Relaxed structures from a DFT study of O on N's site at the threading mixed (a+c) dislocation in GaN (P63mc)

They can include metastable forms and reference structures, such as a clean host or a free molecule. Learned potentials proposed many of the starting structures, and made any amorphous part.

The defect in the dipole's cell (Ga336N335O, net moment 1 μB), relaxed in r2SCAN:
672
Lattice="19.2073 -19.3712 2.4399 18.9034 19.3712 -3.2153 0 0 10.3674" pbc="T T T"
N 16.963 11.991 -1.866
N 21.718 9.214 -1.772
N 20.175 11.984 -1.756
N 23.342 11.994 -1.789
N 15.488 14.842 -1.807
N 18.734 14.77 -1.657
Ga 13.683 10.154 -1.554
N 21.924 14.762 -1.634
Ga 28.048 7.469 -1.481
Ga 26.455 10.167 -1.361
N 20.626 17.537 -1.431
N 17.45 17.576 -1.443
Ga 16.899 10.114 -1.276
Ga 15.345 12.942 -1.317
Ga 24.924 7.424 -1.191
Ga 23.306 10.158 -1.174
Ga 24.941 12.916 -1.181
Ga 26.635 4.716 -1.115
Ga 18.554 7.348 -1.14
Ga 21.766 7.388 -1.082
Ga 20.121 10.132 -1.147
Ga 18.579 12.898 -1.127
Ga 21.779 12.906 -1.087
Ga 17.16 15.699 -1
Ga 20.344 4.613 -0.912
Ga 23.522 4.649 -0.936
Ga 20.363 15.672 -0.937
Ga 28.59 2.096 -0.811
Ga 25.452 1.916 -0.697
Ga 19.081 18.452 -0.714
Ga 35.311 0.985 -0.647
Ga 32.17 1.276 -0.642
Ga 19.141 1.824 -0.623
Ga 22.299 1.868 -0.634
Ga 30.294 -0.521 -0.51
Ga 27.345 -0.804 -0.358
Ga 24.214 -0.889 -0.332
N 7.071 4.638 -0.283
N 32.58 4.807 -0.34
Ga 12.847 0.541 -0.128
Ga 34.172 3.79 -0.105
N 10.345 4.573 -0.117
N 8.857 7.392 -0.068
Ga 26.209 -3.637 0.003
Ga 9.876 0.841 0.028
Ga 3.557 0.918 0.049
Ga 6.724 0.911 0.037
N 31.327 -4.406 0.136
N 10.523 10.201 0.093
Ga 29.483 -3.58 0.211
N 12.118 7.318 0.216
Ga 16.794 -3.791 0.319
Ga 5.437 3.694 0.261
Ga 8.647 3.663 0.327
N 29.584 4.808 0.338
N 13.711 4.405 0.398
N 13.728 10.168 0.419
Ga 7.207 6.466 0.45
N 28 7.47 0.461
Ga 11.921 3.575 0.551
Ga 10.426 6.41 0.635
N 15.334 7.276 0.589
N 26.414 10.182 0.584
Ga 31.281 -6.311 0.731
N 12.204 -4.76 0.732
N 16.924 10.118 0.69
N 15.382 12.963 0.651
Ga 15.402 -6.572 0.841
Ga 31.222 4.078 0.774
N 26.615 4.69 0.828
N 18.573 7.327 0.823
N 24.905 7.417 0.755
N 20.122 10.134 0.811
N 23.286 10.166 0.776
N 18.579 12.917 0.833
N 24.898 12.945 0.768
N 10.644 -7.424 0.894
N 17.136 4.5 0.929
Ga 29.624 6.619 0.946
N 21.77 7.374 0.872
Ga 12.083 9.199 0.862
N 21.755 12.928 0.867
N 33.481 -1.655 1.007
N 20.372 4.58 1.048
N 23.534 4.624 1.016
Ga 13.674 6.284 1.014
N 17.144 15.731 0.961
N 20.329 15.705 1.02
Ga 13.851 -9.246 1.087
N 28.633 2.019 1.135
Ga 28.026 9.279 1.081
Ga 13.704 12.039 1.073
N 7.553 -7.386 1.242
Ga 13.846 -4.044 1.191
Ga 33.122 -3.55 1.249
Ga 15.283 9.165 1.187
N 19.037 18.494 1.241
Ga 12.278 -6.57 1.343
N 9.223 -4.661 1.271
N 35.334 1.038 1.314
N 32.206 1.353 1.293
N 19.169 1.779 1.336
N 22.332 1.835 1.323
N 25.487 1.879 1.259
Ga 26.513 6.535 1.331
N 30.292 -0.551 1.405
N 16.012 1.631 1.354
Ga 28.215 3.849 1.445
Ga 16.957 6.396 1.404
Ga 18.516 9.196 1.404
Ga 24.885 9.25 1.35
Ga 16.941 11.975 1.35
Ga 23.343 11.992 1.444
Ga 15.471 14.791 1.399
Ga 10.693 -9.221 1.516
N 6.159 -4.608 1.497
Ga 20.197 6.45 1.55
Ga 23.38 6.481 1.525
Ga 21.723 9.225 1.458
Ga 20.162 11.976 1.47
N 11.196 -1.981 1.564
N 24.239 -0.923 1.622
N 27.362 -0.847 1.59
Ga 15.611 3.505 1.591
Ga 18.71 14.745 1.564
Ga 21.905 14.746 1.595
N 8.052 -1.849 1.683
N 14.758 -1.37 1.703
N 17.903 -1.058 1.723
N 21.081 -0.964 1.658
Ga 35.143 -0.848 1.741
Ga 18.816 3.652 1.745
Ga 25.145 3.738 1.684
Ga 9.163 -6.497 1.787
N 4.891 -1.832 1.759
N 12.83 0.57 1.802
Ga 22.004 3.7 1.769
N 34.147 3.875 1.825
Ga 17.426 17.537 1.782
Ga 20.598 17.513 1.796
Ga 10.828 -3.818 1.853
N 23.028 -3.711 1.936
Ga 32.111 -0.578 1.862
N 19.874 -3.747 2.019
N 26.227 -3.675 1.962
N 3.582 0.943 2.005
N 6.748 0.939 1.992
N 9.89 0.882 1.98
Ga 23.962 0.95 2.039
Ga 27.135 1.034 1.969
Ga 30.307 1.422 1.976
N 23.061 -14.726 2.122
Ga 7.764 -3.706 2.136
N 29.469 -3.556 2.139
Ga 17.67 0.829 2.105
Ga 20.804 0.911 2.076
Ga 33.832 2.024 2.116
N 19.893 -14.719 2.193
N 24.824 -11.971 2.249
N 21.625 -6.486 2.186
N 24.816 -6.462 2.161
Ga 14.652 0.577 2.249
N 5.462 3.718 2.219
N 21.628 -11.979 2.271
N 23.269 -9.226 2.258
N 26.485 -9.203 2.313
N 28.056 -6.409 2.306
N 16.772 -3.879 2.257
Ga 4.63 -3.692 2.255
Ga 29.02 -1.685 2.316
N 8.677 3.697 2.29
N 16.779 -14.647 2.394
N 18.477 -11.961 2.44
N 20.096 -9.242 2.362
N 18.478 -6.532 2.376
Ga 19.554 -1.882 2.438
Ga 22.713 -1.841 2.376
Ga 25.871 -1.795 2.359
Ga 12.872 -1.394 2.406
Ga 9.7 -1.001 2.385
N 7.229 6.485 2.41
Ga 19.591 -18.449 2.521
Ga 16.39 -2.032 2.534
Ga 3.343 -0.924 2.488
Ga 6.515 -0.93 2.45
N 11.952 3.594 2.508
N 16.944 -9.245 2.629
N 31.108 3.754 2.585
N 10.461 6.428 2.602
Ga 21.469 -15.685 2.724
N 31.351 -6.311 2.705
Ga 21.49 -4.621 2.685
Ga 24.662 -4.586 2.653
Ga 11.557 1.7 2.711
Ga 2.033 1.846 2.732
Ga 5.203 1.849 2.709
Ga 8.378 1.817 2.722
Ga 18.334 -15.673 2.842
N 15.343 -11.919 2.769
Ga 23.238 -7.371 2.838
N 15.343 -6.553 2.78
Ga 27.912 -4.505 2.765
N 12.118 9.192 2.835
Ga 20.063 -12.916 2.945
Ga 23.221 -12.909 2.852
Ga 21.698 -10.152 2.938
Ga 24.874 -10.128 2.907
Ga 26.442 -7.332 2.889
Ga 18.389 -4.677 2.86
Ga 7.094 4.612 2.939
Ga 32.696 4.71 2.92
N 29.568 6.518 2.881
Ga 28.084 -10.117 3.03
N 13.792 -9.229 3.027
Ga 20.091 -7.405 2.952
N 13.727 -3.776 3.012
N 13.737 6.295 2.992
N 27.98 9.235 3.022
N 13.725 12.056 3.046
Ga 18.557 -10.154 3.126
Ga 29.678 -7.28 3.133
Ga 10.354 4.53 3.096
Ga 8.848 7.377 3.149
Ga 16.943 -12.873 3.191
N 12.21 -11.883 3.234
Ga 16.973 -7.428 3.243
N 33.135 -3.529 3.21
N 15.315 9.165 3.159
N 12.215 -6.521 3.283
Ga 15.318 -4.714 3.335
N 26.462 6.489 3.274
N 24.86 9.231 3.297
Ga 10.489 10.188 3.305
N 16.965 11.989 3.317
Ga 31.401 -4.458 3.374
N 28.133 3.763 3.381
N 16.986 6.376 3.37
Ga 12.08 7.294 3.425
N 18.533 9.192 3.366
N 21.718 9.215 3.412
N 20.175 11.986 3.428
N 23.342 11.994 3.395
N 15.498 14.831 3.37
Ga 15.422 -10.125 3.463
N 10.64 -9.2 3.457
N 15.545 3.517 3.528
N 20.189 6.426 3.507
N 23.349 6.449 3.475
N 18.731 14.774 3.527
N 21.923 14.764 3.55
Ga 13.844 -12.776 3.631
N 25.085 3.686 3.632
Ga 13.76 4.417 3.638
Ga 29.761 4.721 3.599
Ga 13.683 10.154 3.629
Ga 13.843 -7.433 3.682
N 9.105 -6.46 3.73
N 35.101 -0.812 3.694
N 18.776 3.621 3.703
N 21.957 3.657 3.723
Ga 28.061 7.44 3.706
N 17.431 17.588 3.744
N 10.734 -3.737 3.788
N 32.095 -0.541 3.806
Ga 15.3 7.285 3.8
Ga 26.46 10.159 3.824
N 20.619 17.541 3.753
Ga 12.272 -10.091 3.892
N 27.063 0.975 3.927
N 30.226 1.311 3.897
Ga 16.9 10.112 3.908
Ga 15.348 12.933 3.867
Ga 12.351 -4.72 3.978
N 20.75 0.861 4.029
N 23.898 0.896 3.993
Ga 18.554 7.348 4.044
Ga 24.924 7.424 3.993
Ga 20.12 10.133 4.037
Ga 23.306 10.158 4.01
Ga 24.942 12.914 4.004
Ga 10.71 -7.408 4.139
N 7.699 -3.659 4.082
N 17.62 0.789 4.054
N 33.822 2.104 4.064
Ga 17.09 4.553 4.142
Ga 26.633 4.719 4.073
Ga 21.765 7.388 4.101
Ga 18.578 12.9 4.056
Ga 21.779 12.907 4.097
N 4.58 -3.653 4.206
Ga 33.46 -1.736 4.196
N 14.615 0.55 4.182
Ga 23.519 4.649 4.248
Ga 17.157 15.703 4.185
Ga 20.362 15.674 4.247
N 22.661 -1.892 4.33
N 25.825 -1.851 4.315
N 28.96 -1.765 4.279
N 12.82 -1.323 4.341
N 9.64 -0.951 4.344
Ga 20.342 4.613 4.272
N 19.503 -1.937 4.392
N 3.292 -0.883 4.442
N 6.457 -0.885 4.406
Ga 28.564 2.082 4.373
N 19.614 -18.418 4.479
Ga 7.579 -7.385 4.484
Ga 9.253 -4.687 4.515
N 16.387 -2.111 4.484
Ga 35.302 0.979 4.543
Ga 32.129 1.334 4.475
Ga 22.296 1.867 4.549
Ga 25.445 1.914 4.482
Ga 19.072 18.455 4.471
N 21.438 -4.663 4.637
N 24.632 -4.623 4.612
Ga 30.317 -0.537 4.611
Ga 15.985 1.714 4.575
Ga 19.139 1.824 4.56
N 21.488 -15.662 4.677
Ga 6.153 -4.623 4.733
N 27.9 -4.561 4.731
N 11.493 1.781 4.669
N 1.981 1.886 4.687
N 5.157 1.889 4.665
N 8.336 1.864 4.679
N 18.341 -15.641 4.79
N 23.229 -12.893 4.806
N 23.216 -7.388 4.793
N 18.311 -4.736 4.805
Ga 11.145 -2.068 4.798
Ga 27.349 -0.809 4.817
N 20.055 -12.9 4.894
N 21.682 -10.151 4.889
N 24.878 -10.125 4.865
N 20.044 -7.426 4.899
N 26.443 -7.349 4.853
Ga 8.021 -1.882 4.91
Ga 14.731 -1.282 4.941
Ga 17.882 -0.994 4.945
Ga 21.056 -0.925 4.885
Ga 24.214 -0.89 4.85
N 7.071 4.639 4.901
N 32.578 4.799 4.853
N 28.107 -10.117 4.996
Ga 4.862 -1.854 4.987
N 16.914 -12.854 5.131
N 18.519 -10.156 5.07
N 29.715 -7.296 5.106
Ga 12.846 0.541 5.056
Ga 34.18 3.812 5.065
N 10.345 4.573 5.066
N 8.858 7.393 5.116
Ga 18.078 -17.503 5.241
N 16.902 -7.462 5.185
Ga 23.006 -3.679 5.163
Ga 26.204 -3.64 5.186
Ga 9.875 0.841 5.212
Ga 3.556 0.918 5.233
Ga 6.724 0.911 5.221
N 15.2 -4.806 5.273
N 31.318 -4.408 5.309
Ga 19.861 -3.707 5.252
N 10.524 10.202 5.277
Ga 19.952 -14.754 5.428
Ga 23.101 -14.753 5.352
N 15.363 -10.148 5.403
Ga 21.624 -6.46 5.418
Ga 24.799 -6.434 5.387
Ga 29.466 -3.569 5.378
Ga 5.437 3.694 5.445
N 12.118 7.319 5.399
Ga 21.661 -11.989 5.504
Ga 24.837 -11.979 5.475
Ga 23.276 -9.215 5.488
Ga 26.473 -9.196 5.535
Ga 28.019 -6.387 5.526
Ga 16.792 -3.794 5.504
Ga 8.647 3.663 5.511
Ga 16.863 -14.7 5.63
N 13.777 -12.827 5.563
Ga 20.123 -9.233 5.599
N 13.766 -7.472 5.622
Ga 18.498 -6.502 5.617
N 13.711 4.405 5.582
N 29.704 4.683 5.556
Ga 7.207 6.467 5.634
N 28.03 7.428 5.644
N 13.729 10.166 5.602
Ga 18.532 -11.979 5.679
Ga 11.921 3.575 5.735
N 12.208 -10.132 5.83
Ga 10.426 6.41 5.819
N 15.334 7.275 5.773
N 26.426 10.167 5.768
N 15.383 12.964 5.836
Ga 16.991 -9.255 5.871
Ga 31.277 -6.308 5.909
N 12.203 -4.766 5.916
N 24.916 7.41 5.94
N 16.924 10.118 5.874
Ga 15.414 -11.955 6.016
Ga 15.399 -6.578 6.026
Ga 31.323 3.781 5.95
N 26.634 4.678 6.015
N 18.574 7.327 6.007
Ga 12.083 9.199 6.046
N 20.124 10.133 5.994
N 23.291 10.162 5.96
N 18.58 12.917 6.016
N 24.903 12.939 5.952
N 10.645 -7.434 6.078
N 17.137 4.5 6.113
Ga 29.663 6.534 6.092
N 21.773 7.373 6.056
N 21.757 12.926 6.051
N 17.146 15.732 6.145
N 33.471 -1.674 6.17
N 20.373 4.58 6.232
N 23.539 4.622 6.2
Ga 13.674 6.284 6.197
N 20.33 15.705 6.203
Ga 13.848 -9.26 6.271
N 31.955 1.923 6.326
N 28.611 1.974 6.331
Ga 28.039 9.25 6.256
Ga 13.708 12.034 6.257
N 7.554 -7.391 6.427
Ga 13.845 -4.051 6.375
Ga 33.119 -3.602 6.401
N 25.476 1.876 6.44
Ga 15.284 9.164 6.371
N 19.041 18.496 6.424
Ga 12.285 -11.923 6.478
Ga 12.277 -6.576 6.528
N 9.224 -4.665 6.454
N 35.254 1.055 6.511
N 16.011 1.631 6.538
N 19.168 1.779 6.519
N 22.328 1.835 6.506
Ga 26.528 6.525 6.514
Ga 24.891 9.245 6.533
Ga 16.942 11.975 6.535
N 30.331 -0.565 6.56
Ga 28.241 3.822 6.602
Ga 16.958 6.395 6.588
Ga 18.517 9.196 6.588
Ga 21.725 9.224 6.641
Ga 23.346 11.989 6.628
Ga 15.474 14.793 6.589
Ga 10.697 -9.235 6.7
N 6.159 -4.609 6.682
N 11.196 -1.983 6.748
Ga 20.199 6.45 6.734
Ga 23.385 6.48 6.707
Ga 20.163 11.975 6.654
Ga 18.712 14.744 6.748
N 21.081 -0.964 6.842
N 24.239 -0.923 6.806
N 27.361 -0.845 6.77
Ga 15.612 3.505 6.775
Ga 21.907 14.745 6.779
N 4.888 -1.832 6.943
N 8.051 -1.85 6.867
N 14.758 -1.369 6.887
N 17.903 -1.058 6.906
Ga 35.12 -0.842 6.93
Ga 18.817 3.652 6.929
Ga 25.152 3.736 6.865
Ga 9.165 -6.502 6.971
Ga 10.828 -3.821 7.037
N 12.829 0.569 6.986
Ga 22.006 3.7 6.952
N 34.123 3.918 7.024
Ga 17.435 17.536 6.966
Ga 20.601 17.513 6.98
N 23.028 -3.711 7.12
N 26.225 -3.675 7.147
Ga 32.038 -0.919 7.134
Ga 30.26 1.308 7.137
N 18.022 -17.457 7.199
N 19.874 -3.747 7.203
N 3.573 0.944 7.189
N 6.745 0.939 7.176
N 9.889 0.881 7.164
Ga 23.955 0.95 7.223
Ga 27.109 1.03 7.16
N 23.062 -14.726 7.306
N 24.816 -6.462 7.345
Ga 7.765 -3.708 7.32
N 29.454 -3.534 7.302
Ga 17.669 0.83 7.288
Ga 20.802 0.911 7.259
Ga 33.745 2.073 7.279
N 19.897 -14.719 7.377
N 24.824 -11.971 7.433
N 23.269 -9.226 7.441
N 21.624 -6.486 7.37
N 16.77 -3.879 7.441
Ga 4.63 -3.692 7.439
Ga 14.651 0.577 7.433
N 5.459 3.717 7.403
N 21.629 -11.979 7.455
N 20.096 -9.241 7.546
N 26.486 -9.201 7.497
N 28.058 -6.405 7.491
Ga 25.868 -1.798 7.542
Ga 28.989 -1.686 7.505
N 8.676 3.697 7.474
N 16.794 -14.642 7.575
N 18.479 -11.959 7.623
N 18.477 -6.532 7.56
Ga 19.554 -1.882 7.621
Ga 22.712 -1.841 7.559
Ga 12.873 -1.396 7.589
Ga 9.699 -1.003 7.569
Ga 6.514 -0.931 7.634
N 7.228 6.485 7.594
Ga 19.589 -18.451 7.706
Ga 16.39 -2.032 7.717
Ga 3.34 -0.924 7.672
N 11.951 3.594 7.692
N 16.942 -9.245 7.812
Ga 24.661 -4.587 7.837
O 31.099 4.023 7.844
N 10.461 6.428 7.785
Ga 21.471 -15.685 7.908
N 31.354 -6.312 7.888
Ga 21.49 -4.621 7.869
Ga 27.916 -4.5 7.947
Ga 11.556 1.7 7.894
Ga 2.022 1.847 7.916
Ga 5.199 1.849 7.893
Ga 8.376 1.817 7.906
Ga 18.337 -15.675 8.022
Ga 23.221 -12.908 8.035
N 15.342 -11.921 7.956
Ga 23.238 -7.371 8.022
N 15.341 -6.554 7.964
Ga 18.389 -4.677 8.043
N 29.561 6.571 8.036
N 12.119 9.193 8.019
Ga 20.063 -12.916 8.128
Ga 21.698 -10.152 8.122
Ga 24.875 -10.127 8.091
Ga 20.091 -7.405 8.136
Ga 26.443 -7.33 8.072
Ga 7.092 4.612 8.122
Ga 32.747 4.822 8.113
Ga 28.084 -10.116 8.214
N 13.788 -9.233 8.21
N 13.725 -3.777 8.194
N 13.738 6.295 8.175
N 27.977 9.251 8.199
N 13.727 12.055 8.229
Ga 18.557 -10.153 8.308
Ga 29.679 -7.279 8.317
Ga 10.354 4.53 8.279
Ga 8.848 7.377 8.333
N 15.315 9.165 8.343
Ga 16.944 -12.869 8.373
N 12.212 -11.893 8.414
Ga 16.972 -7.428 8.426
N 33.142 -3.526 8.376
N 12.214 -6.524 8.466
Ga 15.317 -4.714 8.519
N 28.15 3.76 8.541
N 26.467 6.488 8.46
N 18.533 9.192 8.55
N 24.86 9.231 8.48
Ga 10.489 10.188 8.489
Ga 15.419 -10.128 8.643
N 10.642 -9.207 8.639
Ga 31.436 -4.476 8.581
N 16.986 6.376 8.554
Ga 12.08 7.294 8.609
N 15.546 3.518 8.712
N 20.19 6.426 8.691
N 23.351 6.448 8.658
Ga 13.835 -12.806 8.794
N 25.091 3.684 8.813
Ga 13.761 4.417 8.822
Ga 29.666 4.84 8.797
Ga 13.841 -7.436 8.864
N 9.106 -6.464 8.913
N 35.108 -0.809 8.877
N 18.777 3.621 8.887
N 21.96 3.657 8.907
N 10.733 -3.738 8.972
N 32.088 -0.59 8.984
Ga 15.3 7.285 8.983
Ga 12.27 -10.104 9.073
N 27.081 0.986 9.117
N 30.283 1.348 9.079
Ga 12.35 -4.722 9.162
N 17.621 0.79 9.238
N 20.753 0.862 9.213
N 23.904 0.899 9.179
N 33.8 2.099 9.229
Ga 10.71 -7.414 9.322
N 7.699 -3.661 9.265
Ga 17.09 4.553 9.326
N 4.582 -3.655 9.39
Ga 33.497 -1.737 9.43
N 14.615 0.55 9.366
N 22.662 -1.891 9.513
N 25.826 -1.847 9.497
N 28.957 -1.746 9.452
N 12.82 -1.324 9.525
N 9.641 -0.952 9.528
N 19.504 -1.935 9.576
N 3.294 -0.883 9.626
N 6.458 -0.885 9.59
N 19.588 -18.413 9.665
Ga 7.584 -7.395 9.666
Ga 9.254 -4.69 9.698
N 16.388 -2.109 9.667
N 21.44 -4.662 9.821
N 24.636 -4.621 9.797
Ga 15.986 1.714 9.759
N 5.157 1.888 9.848
N 21.482 -15.662 9.861
Ga 6.155 -4.626 9.916
N 27.91 -4.554 9.917
N 11.493 1.781 9.852
N 1.982 1.887 9.869
N 8.336 1.864 9.863
N 18.326 -15.638 9.973
N 23.228 -12.893 9.99
N 24.878 -10.125 10.048
N 23.217 -7.388 9.977
N 26.444 -7.347 10.036
N 18.313 -4.733 9.988
Ga 11.145 -2.069 9.981
N 20.053 -12.901 10.078
N 21.683 -10.151 10.073
N 20.046 -7.424 10.083
Ga 8.022 -1.883 10.094
Ga 14.732 -1.282 10.124
Ga 17.883 -0.993 10.128
Ga 21.057 -0.924 10.069
N 28.107 -10.117 10.18
Ga 4.864 -1.856 10.171
N 16.914 -12.844 10.316
N 18.521 -10.152 10.253
N 29.717 -7.295 10.29
Ga 23.008 -3.678 10.347
Ga 18.046 -17.497 10.424
N 16.905 -7.454 10.368
Ga 19.863 -3.705 10.435
Ga 23.098 -14.753 10.535
N 15.201 -4.801 10.456
Ga 19.946 -14.754 10.611
N 15.367 -10.127 10.584
Ga 21.626 -6.458 10.602
Ga 24.8 -6.433 10.571
N 13.774 -12.767 10.738
Ga 21.661 -11.99 10.688
Ga 24.836 -11.979 10.659
Ga 23.277 -9.215 10.671
Ga 26.473 -9.195 10.719
Ga 28.021 -6.386 10.709
Ga 16.863 -14.687 10.82
Ga 20.125 -9.231 10.783
N 13.768 -7.462 10.804
Ga 18.501 -6.498 10.8
Ga 18.534 -11.974 10.863
N 12.207 -10.108 11.012
Ga 16.997 -9.245 11.054
Ga 15.424 -11.926 11.193
Ga 12.278 -11.888 11.662
N 18.023 -17.452 12.376
